Relaxed crystal structures

Nd3NiGa10 (Pmmm), relaxed in r2SCAN:
{"group": "Pmmm", "cell": {"a": 4.244, "b": 4.249, "c": 15.184}, "sites": [["Nd", "1a", 0, 0, 0], ["Nd", "2s", 0.5, 0, 0.2511], ["Ni", "1d", 0.5, 0, 0.5], ["Ga", "2q", 0, 0, 0.4156], ["Ga", "2r", 0, 0.5, 0.158], ["Ga", "2r", 0, 0.5, 0.3168], ["Ga", "2t", 0.5, 0.5, 0.0806], ["Ga", "2t", 0.5, 0.5, 0.4154]]}

Ta5NiGa3 (P63/mcm), relaxed in r2SCAN:
{"group": "P6_3/mcm", "cell": {"a": 7.871, "c": 5.341}, "sites": [["Ta", "4d", "1/3", "2/3", 0], ["Ta", "6g", 0.2706, 0, 0.25], ["Ga", "6g", 0.6129, 0, 0.25], ["Ni", "2b", 0, 0, 0]]}

TaNiGa (F-43m), relaxed in r2SCAN:
{"group": "F-43m", "cell": {"a": 5.699}, "sites": [["Ni", "4a", 0, 0, 0], ["Ga", "4c", 0.25, 0.25, 0.25], ["Ta", "4d", 0.75, 0.75, 0.75]]}

TaNiGa (Cmcm), relaxed in r2SCAN:
{"group": "Cmcm", "cell": {"a": 4.906, "b": 8.481, "c": 7.955}, "sites": [["Ta", "8f", 0, 0.3353, 0.065], ["Ga", "4a", 0, 0, 0], ["Ga", "4c", 0, 0.8158, 0.25], ["Ni", "8g", 0.2539, 0.0777, 0.25]]}

TaNiGa (P63/mmc), relaxed in r2SCAN:
{"group": "P6_3/mmc", "cell": {"a": 4.179, "c": 5.586}, "sites": [["Ta", "2a", 0, 0, 0], ["Ni", "2c", "1/3", "2/3", 0.25], ["Ga", "2d", "1/3", "2/3", 0.75]]}

TaNiGa (Pnma), relaxed in r2SCAN:
{"group": "Pnma", "cell": {"a": 6.297, "b": 3.717, "c": 7.196}, "sites": [["Ta", "4c", 0.0234, 0.25, 0.1817], ["Ni", "4c", 0.1418, 0.25, 0.5622], ["Ga", "4c", 0.7675, 0.25, 0.6209]]}
